Relaxed structures from a DFT study of these cases:
- a 2-atom Ir cluster on chlorinated monoclinic HfO2(-111), with 2.3 terminal Cl and 6.9 bridging Cl per nm²
- a single Ir adatom on chlorinated monoclinic HfO2(-111), with 2.3 terminal Cl and 6.9 bridging Cl per nm²
- a 3-atom Ir cluster on chlorinated monoclinic HfO2(-111), with 2.3 terminal Cl and 6.9 bridging Cl per nm²

They can include metastable forms and reference structures, such as a clean host or a free molecule. Learned potentials proposed many of the starting structures, and made any amorphous part.

A slab (Cl24Hf36IrO60, net moment 1 μB), relaxed in r2SCAN+rVV10 with the first 42 atoms held:
121
Lattice="11.8704 0 0 -4.9449 11.0328 0 0 0 29.8" pbc="T T F"
Cl 4.512 2.11 2
Cl -1.093 5.788 2
Cl 5.172 9.465 2
Cl -0.351 2.509 2.469
Cl 5.914 6.186 2.469
Cl 0.309 9.864 2.469
Cl 7.945 3.608 2.684
Cl 2.34 7.286 2.684
Cl -3.266 10.963 2.684
Cl 7.888 0.628 2.99
Cl 2.283 4.305 2.99
Cl -3.322 7.983 2.99
O 10.39 0.468 4.191
Hf 9.594 2.335 4.177
O 4.785 4.146 4.191
Hf 3.989 6.013 4.177
O -0.82 7.824 4.191
Hf -1.616 9.69 4.177
Hf 3.752 2.41 4.281
Hf -1.853 6.087 4.281
Hf 4.412 9.765 4.281
O 4.139 0.48 4.472
O -1.466 4.158 4.472
O 4.8 7.835 4.472
Hf 6.124 0.074 4.666
Hf 0.519 3.752 4.666
Hf 6.784 7.429 4.666
O 1.78 2.051 4.76
O 8.045 5.728 4.76
O 2.44 9.406 4.76
Hf 0.452 0.42 4.874
Hf 6.717 4.098 4.874
Hf 1.112 7.776 4.874
O 5.896 2.092 5.122
O 0.29 5.77 5.122
O 6.556 9.447 5.122
O -0.585 2.196 5.509
O 5.681 5.874 5.509
O 0.076 9.551 5.509
O 8.383 2.891 5.671
O 2.778 6.569 5.671
O -2.828 10.246 5.671
O 3.755 2.911 6.392
O -1.834 6.594 6.354
O 4.409 10.285 6.392
O 1.017 3.856 6.746
O 7.269 7.555 6.735
O 6.618 0.186 6.756
O 0.225 0.293 6.981
O 6.489 3.959 6.992
O 0.905 7.651 6.982
Hf -0.148 5.706 7.245
Hf 5.434 2.035 7.284
Hf 6.085 9.397 7.282
O 4.196 0.41 7.479
O -1.406 4.094 7.477
O 4.862 7.763 7.468
Hf -0.284 2.306 7.617
Hf 5.998 5.99 7.645
Hf 0.388 9.663 7.633
Hf 8.523 3.499 7.686
Hf 2.934 7.156 7.683
Hf -2.683 10.831 7.664
O 9.656 1.697 7.843
O 4.068 5.365 7.84
O -1.546 9.054 7.83
Hf -2.81 7.421 7.918
Hf 8.419 0.061 7.992
Hf 2.822 3.736 7.985
O 8.031 5.518 8.248
O 1.751 1.805 8.309
O 2.422 9.175 8.321
O 7.206 1.898 8.541
O 1.633 5.579 8.501
O -3.996 9.278 8.495
O -1.066 6.593 8.799
O 4.512 2.876 8.893
O 5.15 10.224 8.888
O -0.146 2.826 9.651
O 6.133 6.549 9.699
O 0.525 10.217 9.669
O 8.785 3.547 9.761
O 3.266 7.245 9.763
O -2.393 10.887 9.757
O -3.179 7.383 10.023
O 2.348 3.667 10.131
O 3.021 11.017 10.183
Hf 1.537 1.65 10.423
O 0.868 7.431 10.422
Hf 2.252 9.003 10.445
Hf 7.808 5.41 10.499
O 0.178 0.023 10.557
Hf 7.67 2.044 10.574
O 6.441 3.78 10.641
Hf 2.124 5.697 10.561
Hf -3.497 9.357 10.556
Hf -1.075 7.033 10.801
O 9.624 1.631 10.943
O -2.012 5.279 10.876
O 4.083 5.287 10.88
O 3.485 1.588 11.027
Hf 4.465 3.353 10.998
O -1.533 8.952 10.957
Hf 5.126 10.733 11.002
Hf -1.359 3.425 11.12
O 4.2 8.947 11.136
Hf -0.695 10.771 11.149
Hf 4.95 7.057 11.27
Cl 0.346 5.172 12.241
Cl 5.955 1.497 12.331
Cl 6.724 8.746 12.373
Cl 0.29 2.186 12.608
Cl 0.936 9.542 12.637
Cl 2.742 7.063 12.7
Cl -2.646 10.676 12.828
Cl 8.581 3.487 12.857
Ir 7.631 6.335 12.859
Cl 3.407 3.503 13.209
Cl -2.057 7.087 13.236
Cl 4.512 10.966 13.343
Cl 5.496 5.861 13.431

A slab (Cl24Hf36IrO60, net moment 1 μB), relaxed in r2SCAN+rVV10 with the first 42 atoms held:
121
Lattice="11.8704 0 0 -4.9449 11.0328 0 0 0 29.8" pbc="T T F"
Cl 4.512 2.11 2
Cl -1.093 5.788 2
Cl 5.172 9.465 2
Cl -0.351 2.509 2.469
Cl 5.914 6.186 2.469
Cl 0.309 9.864 2.469
Cl 7.945 3.608 2.684
Cl 2.34 7.286 2.684
Cl -3.266 10.963 2.684
Cl 7.888 0.628 2.99
Cl 2.283 4.305 2.99
Cl -3.322 7.983 2.99
O 10.39 0.468 4.191
Hf 9.594 2.335 4.177
O 4.785 4.146 4.191
Hf 3.989 6.013 4.177
O -0.82 7.824 4.191
Hf -1.616 9.69 4.177
Hf 3.752 2.41 4.281
Hf -1.853 6.087 4.281
Hf 4.412 9.765 4.281
O 4.139 0.48 4.472
O -1.466 4.158 4.472
O 4.8 7.835 4.472
Hf 6.124 0.074 4.666
Hf 0.519 3.752 4.666
Hf 6.784 7.429 4.666
O 1.78 2.051 4.76
O 8.045 5.728 4.76
O 2.44 9.406 4.76
Hf 0.452 0.42 4.874
Hf 6.717 4.098 4.874
Hf 1.112 7.776 4.874
O 5.896 2.092 5.122
O 0.29 5.77 5.122
O 6.556 9.447 5.122
O -0.585 2.196 5.509
O 5.681 5.874 5.509
O 0.076 9.551 5.509
O 8.383 2.891 5.671
O 2.778 6.569 5.671
O -2.828 10.246 5.671
O 3.764 2.928 6.392
O -1.844 6.613 6.381
O 4.424 10.277 6.395
O 6.627 0.192 6.747
O 1.015 3.857 6.739
O 7.285 7.556 6.751
O 0.227 0.289 6.988
O 6.492 3.959 6.989
O 0.887 7.654 6.981
Hf 5.448 2.029 7.272
Hf -0.166 5.716 7.28
Hf 6.099 9.381 7.289
O 4.192 0.416 7.441
O -1.412 4.085 7.445
O 4.854 7.757 7.443
Hf -0.277 2.316 7.621
Hf 5.995 5.992 7.633
Hf 0.383 9.674 7.622
Hf 8.53 3.477 7.666
Hf 2.921 7.151 7.674
Hf -2.683 10.841 7.665
O 9.675 1.682 7.839
O -1.541 9.06 7.837
O 4.072 5.357 7.862
Hf 8.429 0.053 7.985
Hf 2.8 3.755 7.968
Hf -2.781 7.423 7.976
O 1.752 1.83 8.294
O 8.037 5.501 8.266
O 2.407 9.177 8.296
O 7.237 1.901 8.517
O 1.633 5.594 8.459
O -3.971 9.283 8.516
O 4.495 2.822 8.894
O -1.107 6.531 8.879
O 5.135 10.147 8.913
O -0.112 2.926 9.645
O 6.122 6.503 9.64
O 0.53 10.279 9.646
O 8.838 3.58 9.744
O 3.261 7.266 9.756
O -2.361 10.974 9.76
O 2.408 3.7 10.139
O -3.249 7.374 10.134
O 7.983 -0.001 10.154
Hf 1.534 1.694 10.413
Hf 7.791 5.363 10.393
Hf 2.197 9.034 10.409
O 0.197 0.076 10.514
O 6.467 3.718 10.509
O 0.857 7.427 10.522
Hf 7.745 2.021 10.572
Hf 2.099 5.738 10.605
Hf -3.484 9.398 10.569
O 9.732 1.622 10.803
O -1.501 8.992 10.799
Hf 4.503 3.334 10.911
O 4.13 5.298 10.997
Hf -1.131 7.053 10.992
Hf 5.132 10.72 11.012
Hf -1.361 3.459 11.134
O -2.158 5.313 11.086
Hf -0.7 10.8 11.15
O 3.434 1.649 11.207
Hf 4.922 7.185 11.198
O 4.028 8.996 11.274
Cl 5.975 1.466 12.255
Cl 0.308 5.168 12.271
Cl 6.631 8.87 12.271
Cl 0.345 2.199 12.607
Cl 6.758 5.904 12.588
Cl 0.98 9.51 12.604
Cl 8.598 3.239 12.807
Cl -2.626 10.593 12.824
Ir 3.354 6.042 12.862
Cl 9.438 0.057 13.315
Cl -1.853 7.366 13.277
Cl 3.976 3.706 13.428
Cl 2.573 7.202 14.541

A slab (Cl24Hf36IrO60, net moment 1 μB), relaxed in PBEsol with the first 42 atoms held:
121
Lattice="11.8704 0 0 -4.9449 11.0328 0 0 0 29.8" pbc="T T F"
Cl 4.512 2.11 2
Cl -1.093 5.788 2
Cl 5.172 9.465 2
Cl -0.351 2.509 2.469
Cl 5.914 6.186 2.469
Cl 0.309 9.864 2.469
Cl 7.945 3.608 2.684
Cl 2.34 7.286 2.684
Cl -3.266 10.963 2.684
Cl 7.888 0.628 2.99
Cl 2.283 4.305 2.99
Cl -3.322 7.983 2.99
O 10.39 0.468 4.191
Hf 9.594 2.335 4.177
O 4.785 4.146 4.191
Hf 3.989 6.013 4.177
O -0.82 7.824 4.191
Hf -1.616 9.69 4.177
Hf 3.752 2.41 4.281
Hf -1.853 6.087 4.281
Hf 4.412 9.765 4.281
O 4.139 0.48 4.472
O -1.466 4.158 4.472
O 4.8 7.835 4.472
Hf 6.124 0.074 4.666
Hf 0.519 3.752 4.666
Hf 6.784 7.429 4.666
O 1.78 2.051 4.76
O 8.045 5.728 4.76
O 2.44 9.406 4.76
Hf 0.452 0.42 4.874
Hf 6.717 4.098 4.874
Hf 1.112 7.776 4.874
O 5.896 2.092 5.122
O 0.29 5.77 5.122
O 6.556 9.447 5.122
O -0.585 2.196 5.509
O 5.681 5.874 5.509
O 0.076 9.551 5.509
O 8.383 2.891 5.671
O 2.778 6.569 5.671
O -2.828 10.246 5.671
O 3.763 2.922 6.394
O -1.845 6.608 6.383
O 4.423 10.273 6.397
O 6.624 0.189 6.748
O 1.013 3.855 6.741
O 7.281 7.553 6.753
O 0.227 0.288 6.985
O 6.491 3.957 6.987
O 0.887 7.652 6.98
Hf 5.445 2.022 7.266
Hf -0.17 5.71 7.276
Hf 6.094 9.374 7.284
O 4.19 0.411 7.446
O -1.415 4.081 7.449
O 4.851 7.752 7.448
Hf -0.275 2.315 7.621
Hf 5.996 5.993 7.635
Hf 0.385 9.673 7.623
Hf 8.524 3.471 7.665
Hf 2.915 7.144 7.674
Hf -2.688 10.835 7.664
O 9.673 1.68 7.835
O -1.541 9.056 7.833
O 4.07 5.354 7.856
Hf 8.432 0.051 7.99
Hf 2.801 3.752 7.97
Hf -2.779 7.419 7.98
O 1.747 1.825 8.296
O 8.032 5.496 8.267
O 2.403 9.171 8.299
O 7.237 1.899 8.513
O 1.634 5.591 8.457
O -3.97 9.281 8.513
O 4.493 2.816 8.891
O -1.11 6.522 8.879
O 5.135 10.144 8.909
O -0.12 2.913 9.645
O 6.113 6.491 9.643
O 0.523 10.265 9.648
O 8.84 3.579 9.745
O 3.26 7.263 9.758
O -2.36 10.973 9.761
O 2.406 3.692 10.135
O -3.251 7.366 10.133
O 3.035 11.024 10.156
Hf 1.525 1.685 10.414
Hf 7.781 5.353 10.393
Hf 2.19 9.024 10.412
O 0.193 0.069 10.517
O 6.463 3.709 10.513
O 0.853 7.419 10.534
Hf 7.744 2.015 10.568
Hf 2.097 5.732 10.603
Hf -3.485 9.392 10.566
O 9.728 1.616 10.804
O -1.505 8.985 10.803
Hf 4.497 3.322 10.905
O 4.127 5.289 10.992
Hf -1.138 7.044 10.994
Hf 5.128 10.712 11.012
Hf -1.367 3.455 11.133
O -2.174 5.308 11.113
Hf -0.708 10.797 11.149
O 3.418 1.645 11.234
Hf 4.913 7.179 11.204
O 4.018 8.993 11.292
Cl 5.964 1.461 12.238
Cl 0.305 5.16 12.255
Cl 6.623 8.86 12.254
Cl 0.342 2.207 12.597
Cl 6.76 5.915 12.58
Cl 0.976 9.523 12.597
Cl 8.576 3.216 12.79
Cl -2.648 10.572 12.806
Ir 3.364 6.005 12.857
Cl 9.499 0.062 13.318
Cl -1.808 7.372 13.28
Cl 4.064 3.733 13.43
Cl 2.586 7.182 14.511

A slab (Cl24Hf36IrO60, net moment 1 μB), relaxed in rev-vdW-DF2 with the first 42 atoms held:
121
Lattice="11.8704 0 0 -4.9449 11.0328 0 0 0 29.8" pbc="T T F"
Cl 4.512 2.11 2
Cl -1.093 5.788 2
Cl 5.172 9.465 2
Cl -0.351 2.509 2.469
Cl 5.914 6.186 2.469
Cl 0.309 9.864 2.469
Cl 7.945 3.608 2.684
Cl 2.34 7.286 2.684
Cl -3.266 10.963 2.684
Cl 7.888 0.628 2.99
Cl 2.283 4.305 2.99
Cl -3.322 7.983 2.99
O 10.39 0.468 4.191
Hf 9.594 2.335 4.177
O 4.785 4.146 4.191
Hf 3.989 6.013 4.177
O -0.82 7.824 4.191
Hf -1.616 9.69 4.177
Hf 3.752 2.41 4.281
Hf -1.853 6.087 4.281
Hf 4.412 9.765 4.281
O 4.139 0.48 4.472
O -1.466 4.158 4.472
O 4.8 7.835 4.472
Hf 6.124 0.074 4.666
Hf 0.519 3.752 4.666
Hf 6.784 7.429 4.666
O 1.78 2.051 4.76
O 8.045 5.728 4.76
O 2.44 9.406 4.76
Hf 0.452 0.42 4.874
Hf 6.717 4.098 4.874
Hf 1.112 7.776 4.874
O 5.896 2.092 5.122
O 0.29 5.77 5.122
O 6.556 9.447 5.122
O -0.585 2.196 5.509
O 5.681 5.874 5.509
O 0.076 9.551 5.509
O 8.383 2.891 5.671
O 2.778 6.569 5.671
O -2.828 10.246 5.671
O 3.761 2.933 6.41
O -1.846 6.62 6.399
O 4.421 10.284 6.414
O 6.63 0.192 6.763
O 1.018 3.859 6.755
O 7.287 7.557 6.768
O 0.224 0.288 7.003
O 6.489 3.957 7.006
O 0.885 7.653 6.997
Hf 5.445 2.028 7.291
Hf -0.171 5.716 7.302
Hf 6.094 9.38 7.311
O 4.185 0.414 7.454
O -1.42 4.083 7.455
O 4.846 7.755 7.455
Hf -0.275 2.317 7.642
Hf 0.386 9.675 7.645
Hf 8.523 3.47 7.687
Hf 5.997 5.994 7.655
Hf 2.913 7.144 7.696
Hf -2.69 10.835 7.686
O 9.675 1.677 7.867
O 4.071 5.352 7.886
O -1.54 9.056 7.865
Hf 8.431 0.046 8.019
Hf 2.798 3.75 7.998
Hf -2.781 7.416 8.008
O 1.747 1.826 8.325
O 8.035 5.495 8.295
O 2.403 9.171 8.329
O 1.627 5.59 8.498
O 7.23 1.895 8.554
O -3.977 9.28 8.553
O 4.493 2.807 8.934
O -1.112 6.513 8.921
O 5.134 10.133 8.954
O -0.123 2.926 9.68
O 6.111 6.499 9.673
O 0.52 10.279 9.683
O 8.843 3.579 9.781
O 3.265 7.265 9.795
O -2.358 10.976 9.799
O 2.402 3.694 10.185
O -3.257 7.367 10.185
O 3.031 11.023 10.209
Hf 7.781 5.357 10.434
Hf 1.525 1.69 10.457
Hf 2.19 9.026 10.456
O 0.188 0.07 10.567
Hf 7.74 2.015 10.618
O 6.46 3.711 10.558
O 0.847 7.421 10.578
Hf -3.491 9.394 10.615
Hf 2.095 5.734 10.658
O 9.73 1.615 10.858
O -1.505 8.986 10.855
Hf 4.495 3.322 10.962
O 4.129 5.291 11.056
Hf -1.14 7.045 11.062
Hf 5.125 10.71 11.083
Hf -1.359 3.456 11.194
O -2.174 5.307 11.169
Hf -0.7 10.799 11.21
O 3.417 1.644 11.291
Hf 4.925 7.182 11.262
O 4.014 8.989 11.359
Cl 5.979 1.463 12.325
Cl 0.312 5.161 12.343
Cl 6.639 8.86 12.344
Cl 6.771 5.896 12.647
Cl 0.356 2.196 12.668
Cl 0.984 9.51 12.666
Cl 8.598 3.22 12.875
Ir 3.354 6.037 12.932
Cl -2.626 10.575 12.893
Cl 9.479 0.052 13.4
Cl -1.819 7.364 13.361
Cl 4.013 3.711 13.505
Cl 2.574 7.228 14.601

A slab (Cl24Hf36Ir2O60), relaxed in r2SCAN+rVV10 with the first 42 atoms held:
122
Lattice="11.8704 0 0 -4.9449 11.0328 0 0 0 29.8" pbc="T T F"
Cl 4.512 2.11 2
Cl -1.093 5.788 2
Cl 5.172 9.465 2
Cl -0.351 2.509 2.469
Cl 5.914 6.186 2.469
Cl 0.309 9.864 2.469
Cl 7.945 3.608 2.684
Cl 2.34 7.286 2.684
Cl -3.266 10.963 2.684
Cl 7.888 0.628 2.99
Cl 2.283 4.305 2.99
Cl -3.322 7.983 2.99
O 10.39 0.468 4.191
Hf 9.594 2.335 4.177
O 4.785 4.146 4.191
Hf 3.989 6.013 4.177
O -0.82 7.824 4.191
Hf -1.616 9.69 4.177
Hf 3.752 2.41 4.281
Hf -1.853 6.087 4.281
Hf 4.412 9.765 4.281
O 4.139 0.48 4.472
O -1.466 4.158 4.472
O 4.8 7.835 4.472
Hf 6.124 0.074 4.666
Hf 0.519 3.752 4.666
Hf 6.784 7.429 4.666
O 1.78 2.051 4.76
O 8.045 5.728 4.76
O 2.44 9.406 4.76
Hf 0.452 0.42 4.874
Hf 6.717 4.098 4.874
Hf 1.112 7.776 4.874
O 5.896 2.092 5.122
O 0.29 5.77 5.122
O 6.556 9.447 5.122
O -0.585 2.196 5.509
O 5.681 5.874 5.509
O 0.076 9.551 5.509
O 8.383 2.891 5.671
O 2.778 6.569 5.671
O -2.828 10.246 5.671
O -1.842 6.625 6.34
O 3.776 2.906 6.371
O 4.41 10.297 6.389
O 1.014 3.854 6.725
O 7.263 7.543 6.738
O 6.621 0.19 6.765
O 0.224 0.299 6.979
O 6.496 3.967 6.986
O 0.882 7.66 6.986
Hf -0.141 5.7 7.249
Hf 5.465 2.029 7.259
Hf 6.061 9.396 7.264
O -1.407 4.087 7.425
O 4.206 0.404 7.477
O 4.844 7.762 7.47
Hf -0.289 2.324 7.644
Hf 5.981 5.997 7.645
Hf -2.67 10.855 7.644
Hf 8.535 3.491 7.678
Hf 2.897 7.157 7.708
Hf 0.394 9.665 7.677
O 4.07 5.369 7.849
O 9.674 1.7 7.865
Hf 2.805 3.776 7.922
Hf -2.805 7.408 7.889
O -1.543 9.046 7.902
Hf 8.424 0.067 8.002
O 1.754 1.821 8.254
O 8.02 5.507 8.27
O 2.429 9.195 8.303
O 1.606 5.585 8.444
O -3.988 9.287 8.441
O 7.254 1.927 8.517
O -1.174 6.472 8.805
O 4.527 2.847 8.851
O 5.17 10.206 8.892
O -0.121 2.928 9.709
O 6.146 6.549 9.693
O 0.503 10.199 9.745
O 8.897 3.639 9.781
O 3.244 7.232 9.778
O -2.37 10.947 9.783
O 2.454 3.688 9.996
O -3.214 7.374 10.057
O 8.016 0.032 10.169
O 0.763 7.484 10.194
Hf 1.549 1.755 10.353
Hf 7.861 5.373 10.406
Hf 2.214 8.989 10.441
Hf -3.569 9.405 10.426
O 0.207 0.104 10.511
O 6.469 3.788 10.46
Hf 7.78 2.07 10.572
Hf 2.01 5.688 10.654
Hf 4.484 3.391 10.832
Hf -1.127 7.143 10.774
O 9.759 1.675 10.923
O 4.031 5.315 11.023
Hf 5.146 10.751 11.013
O 3.434 1.661 11.127
O -1.701 9.028 11.116
O -2.023 5.394 11.195
Hf 4.877 7.101 11.212
O 4.153 8.975 11.158
Hf -0.751 10.829 11.249
Hf -1.276 3.5 11.357
Cl 5.925 1.53 12.22
Cl 6.787 8.908 12.289
Cl 6.772 5.916 12.596
Cl 0.604 1.997 12.679
Cl 1.444 9.612 12.716
Cl 8.402 3.254 12.757
Ir 1.297 4.408 12.852
Ir 1.695 7.006 12.917
Cl -0.609 7.347 13.224
Cl 3.487 3.719 13.265
Cl 9.56 0.016 13.356
Cl -1.825 10.77 13.412
Cl 3.908 7.035 13.554
Cl -0.845 4.421 13.686

A slab (Cl24Hf36Ir2O60), relaxed in PBEsol with the first 42 atoms held:
122
Lattice="11.8704 0 0 -4.9449 11.0328 0 0 0 29.8" pbc="T T F"
Cl 4.512 2.11 2
Cl -1.093 5.788 2
Cl 5.172 9.465 2
Cl -0.351 2.509 2.469
Cl 5.914 6.186 2.469
Cl 0.309 9.864 2.469
Cl 7.945 3.608 2.684
Cl 2.34 7.286 2.684
Cl -3.266 10.963 2.684
Cl 7.888 0.628 2.99
Cl 2.283 4.305 2.99
Cl -3.322 7.983 2.99
O 10.39 0.468 4.191
Hf 9.594 2.335 4.177
O 4.785 4.146 4.191
Hf 3.989 6.013 4.177
O -0.82 7.824 4.191
Hf -1.616 9.69 4.177
Hf 3.752 2.41 4.281
Hf -1.853 6.087 4.281
Hf 4.412 9.765 4.281
O 4.139 0.48 4.472
O -1.466 4.158 4.472
O 4.8 7.835 4.472
Hf 6.124 0.074 4.666
Hf 0.519 3.752 4.666
Hf 6.784 7.429 4.666
O 1.78 2.051 4.76
O 8.045 5.728 4.76
O 2.44 9.406 4.76
Hf 0.452 0.42 4.874
Hf 6.717 4.098 4.874
Hf 1.112 7.776 4.874
O 5.896 2.092 5.122
O 0.29 5.77 5.122
O 6.556 9.447 5.122
O -0.585 2.196 5.509
O 5.681 5.874 5.509
O 0.076 9.551 5.509
O 8.383 2.891 5.671
O 2.778 6.569 5.671
O -2.828 10.246 5.671
O -1.844 6.619 6.342
O 3.774 2.899 6.372
O 4.407 10.292 6.391
O 1.01 3.85 6.727
O 7.259 7.542 6.74
O 6.616 0.188 6.767
O 0.224 0.296 6.977
O 6.495 3.964 6.984
O 0.881 7.658 6.983
Hf -0.145 5.695 7.244
Hf 5.459 2.024 7.255
Hf 6.055 9.391 7.26
O -1.41 4.082 7.432
O 4.203 0.399 7.485
O 4.842 7.758 7.475
Hf -0.288 2.322 7.644
Hf 5.981 5.997 7.647
Hf -2.676 10.846 7.644
Hf 8.528 3.483 7.677
Hf 2.891 7.151 7.705
Hf 0.395 9.664 7.679
O 4.067 5.366 7.84
O 9.672 1.697 7.859
Hf 2.806 3.773 7.924
Hf -2.805 7.405 7.895
O -1.547 9.044 7.896
Hf 8.425 0.064 8.007
O 1.75 1.813 8.256
O 8.016 5.501 8.273
O 2.426 9.191 8.301
O 1.606 5.58 8.438
O -3.991 9.285 8.441
O 7.253 1.923 8.515
O 4.524 2.847 8.849
O -1.175 6.471 8.805
O 5.171 10.205 8.891
O -0.13 2.909 9.707
O 6.137 6.528 9.695
O 0.492 10.179 9.749
O 8.893 3.633 9.783
O 3.245 7.228 9.772
O -2.373 10.938 9.788
O 2.445 3.679 9.995
O -3.219 7.367 10.057
O 8.009 0.025 10.17
O 0.76 7.472 10.185
Hf 1.541 1.744 10.355
Hf 7.848 5.362 10.409
Hf 2.204 8.976 10.44
Hf -3.576 9.395 10.427
O 0.206 0.097 10.539
O 6.462 3.773 10.473
Hf 7.774 2.063 10.572
Hf 2.008 5.684 10.641
Hf 4.473 3.38 10.832
Hf -1.131 7.134 10.775
O 9.749 1.668 10.933
O 4.022 5.304 11.02
Hf 5.137 10.741 11.016
O 3.425 1.652 11.138
O -1.716 9.017 11.135
O -2.038 5.393 11.198
Hf 4.864 7.094 11.214
O 4.137 8.971 11.169
Hf -1.287 3.495 11.346
Hf -0.759 10.819 11.252
Cl 5.919 1.517 12.218
Cl 6.761 8.881 12.266
Cl 6.756 5.91 12.59
Cl 0.597 2.034 12.674
Cl 8.396 3.253 12.748
Cl 1.44 9.591 12.714
Ir 1.283 4.41 12.837
Ir 1.689 7.015 12.893
Cl 3.452 3.722 13.247
Cl -0.59 7.331 13.222
Cl 9.605 0.007 13.358
Cl -1.807 10.768 13.417
Cl 3.884 6.998 13.534
Cl -0.854 4.428 13.652

A slab (Cl24Hf36Ir2O60), relaxed in rev-vdW-DF2 with the first 42 atoms held:
122
Lattice="11.8704 0 0 -4.9449 11.0328 0 0 0 29.8" pbc="T T F"
Cl 4.512 2.11 2
Cl -1.093 5.788 2
Cl 5.172 9.465 2
Cl -0.351 2.509 2.469
Cl 5.914 6.186 2.469
Cl 0.309 9.864 2.469
Cl 7.945 3.608 2.684
Cl 2.34 7.286 2.684
Cl -3.266 10.963 2.684
Cl 7.888 0.628 2.99
Cl 2.283 4.305 2.99
Cl -3.322 7.983 2.99
O 10.39 0.468 4.191
Hf 9.594 2.335 4.177
O 4.785 4.146 4.191
Hf 3.989 6.013 4.177
O -0.82 7.824 4.191
Hf -1.616 9.69 4.177
Hf 3.752 2.41 4.281
Hf -1.853 6.087 4.281
Hf 4.412 9.765 4.281
O 4.139 0.48 4.472
O -1.466 4.158 4.472
O 4.8 7.835 4.472
Hf 6.124 0.074 4.666
Hf 0.519 3.752 4.666
Hf 6.784 7.429 4.666
O 1.78 2.051 4.76
O 8.045 5.728 4.76
O 2.44 9.406 4.76
Hf 0.452 0.42 4.874
Hf 6.717 4.098 4.874
Hf 1.112 7.776 4.874
O 5.896 2.092 5.122
O 0.29 5.77 5.122
O 6.556 9.447 5.122
O -0.585 2.196 5.509
O 5.681 5.874 5.509
O 0.076 9.551 5.509
O 8.383 2.891 5.671
O 2.778 6.569 5.671
O -2.828 10.246 5.671
O 3.773 2.909 6.389
O -1.843 6.629 6.357
O 4.405 10.304 6.407
O 1.017 3.854 6.74
O 6.623 0.19 6.782
O 7.264 7.543 6.752
O 0.221 0.299 6.994
O 6.492 3.966 7.002
O 0.88 7.66 7.003
Hf 5.462 2.029 7.279
Hf -0.143 5.701 7.269
Hf 6.056 9.397 7.284
O -1.414 4.086 7.437
O 4.199 0.402 7.492
O 4.837 7.76 7.483
Hf -0.287 2.325 7.667
Hf 8.527 3.484 7.7
Hf 5.982 5.998 7.667
Hf 2.89 7.151 7.733
Hf 0.396 9.667 7.705
Hf -2.678 10.847 7.665
O 9.675 1.696 7.893
O 4.07 5.363 7.876
Hf -2.806 7.402 7.918
O -1.544 9.042 7.929
Hf 8.424 0.06 8.037
Hf 2.803 3.769 7.953
O 1.752 1.815 8.287
O 8.017 5.503 8.3
O 2.426 9.191 8.339
O 1.599 5.579 8.481
O -3.995 9.283 8.471
O 7.247 1.921 8.554
O -1.174 6.462 8.847
O 4.524 2.831 8.893
O 5.168 10.192 8.931
O -0.129 2.928 9.747
O 6.138 6.546 9.73
O 8.899 3.64 9.819
O 3.248 7.227 9.817
O 0.49 10.193 9.791
O -2.367 10.941 9.824
O 2.448 3.683 10.043
O -3.218 7.368 10.1
O 8.009 0.025 10.224
O 0.759 7.479 10.241
Hf 1.538 1.748 10.399
O 6.461 3.783 10.514
Hf 7.854 5.369 10.452
Hf 2.207 8.985 10.492
Hf -3.58 9.399 10.467
O 0.197 0.1 10.564
Hf 7.774 2.068 10.62
Hf 2.001 5.684 10.706
Hf -1.133 7.137 10.832
Hf 4.473 3.377 10.886
O 9.757 1.673 10.982
O 4.025 5.306 11.091
Hf 5.138 10.745 11.083
O 3.415 1.653 11.21
O -1.723 9.024 11.205
O 4.145 8.968 11.233
O -2.032 5.393 11.271
Hf 4.88 7.094 11.274
Hf -0.753 10.821 11.323
Hf -1.27 3.498 11.422
Cl 5.928 1.526 12.291
Cl 6.8 8.903 12.36
Cl 0.603 1.982 12.743
Cl 6.78 5.91 12.659
Cl 8.402 3.243 12.824
Cl 1.45 9.606 12.782
Ir 1.304 4.397 12.924
Ir 1.692 7.009 12.983
Cl 3.499 3.716 13.348
Cl -0.613 7.338 13.299
Cl 9.582 0.011 13.436
Cl -1.764 10.777 13.524
Cl 3.913 7.027 13.628
Cl -0.847 4.407 13.764
